Relaxed surfaces of LuPdAu2 (P4/mmm)

Miller indices refer to the conventional cell with roughly a = 4.2 Å, c = 4.1 Å. A slab's termination, or an adsorbate's site, needn't be the most stable one. Unless it was free, the lattice is the bulk crystal's, which may come from another functional.

A (111) slab with C added as an adsorbate (6 Au, 1 C, 3 Lu and 3 Pd atoms), relaxed in RPBE with the first 8 atoms held:
13
Lattice="6.0195 0 0 2.9671 5.2375 0 0 0 20.1661" pbc="T T F"
Au 4.567 0.914 6.316
Au 3.046 3.524 6.316
Lu 6.084 3.546 6.392
Pd 1.598 0.932 6.492
Lu 3.052 1.779 8.833
Au 6.062 1.779 8.833
Au 4.536 4.398 8.833
Pd 7.546 4.398 8.833
Pd 4.687 2.783 11.182
Lu 8.88 5.101 11.239
Au 2.861 0.114 11.64
C 2.978 2.169 11.788
Au 7.172 2.926 12.114

A (111) slab with C added as an adsorbate (6 Au, 1 C, 3 Lu and 3 Pd atoms), relaxed in RPBE with the first 8 atoms held:
13
Lattice="6.0195 0 0 2.9671 5.2375 0 0 0 20.1661" pbc="T T F"
Au 4.567 0.914 6.316
Au 3.046 3.524 6.316
Lu 6.084 3.546 6.392
Pd 1.598 0.932 6.492
Lu 3.052 1.779 8.833
Au 6.062 1.779 8.833
Au 4.536 4.398 8.833
Pd 7.546 4.398 8.833
Lu 0.021 0.012 11.204
Pd 4.484 2.613 11.36
Au 3.083 0.233 11.588
Au 1.722 2.567 11.588
C 6.045 3.523 12.03

A (111) slab with C added as an adsorbate (6 Au, 1 C, 3 Lu and 3 Pd atoms), relaxed in RPBE with the first 8 atoms held:
13
Lattice="6.0195 0 0 2.9671 5.2375 0 0 0 20.1661" pbc="T T F"
Au 4.567 0.914 6.316
Au 3.046 3.524 6.316
Lu 6.084 3.546 6.392
Pd 1.598 0.932 6.492
Lu 3.052 1.779 8.833
Au 6.062 1.779 8.833
Au 4.536 4.398 8.833
Pd 7.546 4.398 8.833
Au 3.075 0.072 11.237
Pd 4.642 2.688 11.202
Lu 6.048 0.157 11.44
Au 7.496 2.697 11.35
C 3.185 3.281 12.299

A (111) slab with CH3 added as an adsorbate (6 Au, 1 C, 3 H, 3 Lu and 3 Pd atoms), relaxed in RPBE with the first 8 atoms held:
16
Lattice="6.0195 0 0 2.9671 5.2375 0 0 0 20.1661" pbc="T T F"
Au 4.567 0.914 6.316
Au 3.046 3.524 6.316
Lu 6.084 3.546 6.392
Pd 1.598 0.932 6.492
Lu 3.052 1.779 8.833
Au 6.062 1.779 8.833
Au 4.536 4.398 8.833
Pd 7.546 4.398 8.833
Pd 4.532 2.647 11.126
Au 3.106 0.076 11.232
Au 1.599 2.676 11.232
Lu 0.081 0.061 11.788
C 0.092 0.088 14.074
H 6.133 1.113 14.487
H 3.926 4.791 14.505
H 8.171 4.839 14.481

A (111) slab with CH3 added as an adsorbate (6 Au, 1 C, 3 H, 3 Lu and 3 Pd atoms), relaxed in RPBE with the first 8 atoms held:
16
Lattice="6.0195 0 0 2.9671 5.2375 0 0 0 20.1661" pbc="T T F"
Au 4.567 0.914 6.316
Au 3.046 3.524 6.316
Lu 6.084 3.546 6.392
Pd 1.598 0.932 6.492
Lu 3.052 1.779 8.833
Au 6.062 1.779 8.833
Au 4.536 4.398 8.833
Pd 7.546 4.398 8.833
Au 1.572 2.563 11.249
Au 3.308 0.096 11.262
Pd 4.681 2.759 11.286
Lu 3.187 5.184 11.382
C 4.034 3.807 13.267
H 2.953 3.811 13.527
H 4.486 4.759 13.617
H 4.475 3.024 13.895

A (111) slab (6 Au, 3 Lu and 3 Pd atoms), relaxed in RPBE with the first 8 atoms held:
12
Lattice="6.0195 0 0 2.9671 5.2375 0 0 0 20.1661" pbc="T T F"
Au 4.567 0.914 6.316
Au 3.046 3.524 6.316
Lu 6.084 3.546 6.392
Pd 1.598 0.932 6.492
Lu 3.052 1.779 8.833
Au 6.062 1.779 8.833
Au 4.536 4.398 8.833
Pd 7.546 4.398 8.833
Pd 4.528 2.64 11.171
Lu 0.044 0.027 11.263
Au 3.082 0.048 11.346
Au 1.561 2.659 11.345
